Relaxed structures: P42/mnm GeO2(110) on Ibam SiSe2(010)

2 cells of GeO2(110) on 1 of SiSe2(010), with [001] along [001]; the film is strained by +1.7% and −3.4% in the plane and −0.4% along its normal. The learned potential PET-MAD placed the film on the substrate, for up to three pairs of terminations. DFT then relaxed up to 6 Å on each side of the interface, with the rest of the substrate held and the rest of the film rigid, and the same atoms of each slab alone.

The strained slab of P42/mnm GeO2(110) alone (24 Ge and 48 O atoms), relaxed in r2SCAN+rVV10:
72
Lattice="5.8508 0 0 0 6.0077 0 0 0 32" pbc="T T F"
O 1.505 3.022 6.979
O 4.43 3.021 6.979
Ge 0.042 3.021 8.027
Ge 2.967 3.021 8.027
O 0.042 1.141 8.104
O 2.968 1.141 8.103
O 0.043 4.901 8.105
O 2.968 4.901 8.105
Ge 1.505 0.017 8.394
Ge 4.431 0.017 8.394
O 1.506 3.021 9.43
O 4.431 3.022 9.43
O 1.506 0.018 10.172
O 4.431 0.018 10.172
Ge 1.506 3.021 11.281
Ge 4.431 3.021 11.281
Ge 0.043 0.018 11.412
Ge 2.969 0.018 11.412
O 0.043 1.838 11.354
O 2.969 1.838 11.354
O 0.043 4.205 11.356
O 2.969 4.205 11.356
O 1.506 0.019 12.564
O 4.432 0.019 12.564
O 1.506 3.019 13.239
O 4.432 3.019 13.239
O 0.045 4.856 14.449
O 2.97 4.856 14.449
Ge 1.507 0.017 14.451
Ge 4.433 0.017 14.451
O 0.044 1.185 14.454
O 2.97 1.185 14.454
Ge 0.044 3.02 14.451
Ge 2.969 3.02 14.451
O 1.506 3.023 15.663
O 4.432 3.023 15.663
O 1.506 0.016 16.338
O 4.432 0.016 16.338
O 0.045 1.852 17.548
O 2.97 1.852 17.548
Ge 0.044 0.017 17.55
Ge 2.969 0.017 17.55
Ge 1.507 3.02 17.55
Ge 4.433 3.02 17.55
O 0.044 4.189 17.553
O 2.97 4.189 17.553
O 1.506 0.019 18.762
O 4.432 0.019 18.762
O 1.506 3.019 19.437
O 4.432 3.019 19.437
O 0.043 1.2 20.65
O 2.969 1.2 20.65
Ge 0.043 3.02 20.585
Ge 2.969 3.02 20.585
O 0.044 4.84 20.644
O 2.969 4.84 20.644
Ge 1.506 0.016 20.709
Ge 4.431 0.016 20.709
O 1.506 3.022 21.828
O 4.431 3.022 21.828
O 1.507 0.012 22.568
O 4.432 0.012 22.568
Ge 1.504 3.019 23.607
Ge 4.43 3.019 23.607
O 0.043 1.898 23.909
O 2.968 1.898 23.909
O 0.041 4.138 23.919
O 2.967 4.138 23.919
Ge 0.04 0.015 23.958
Ge 2.966 0.015 23.958
O 1.503 0.018 25.014
O 4.428 0.018 25.014
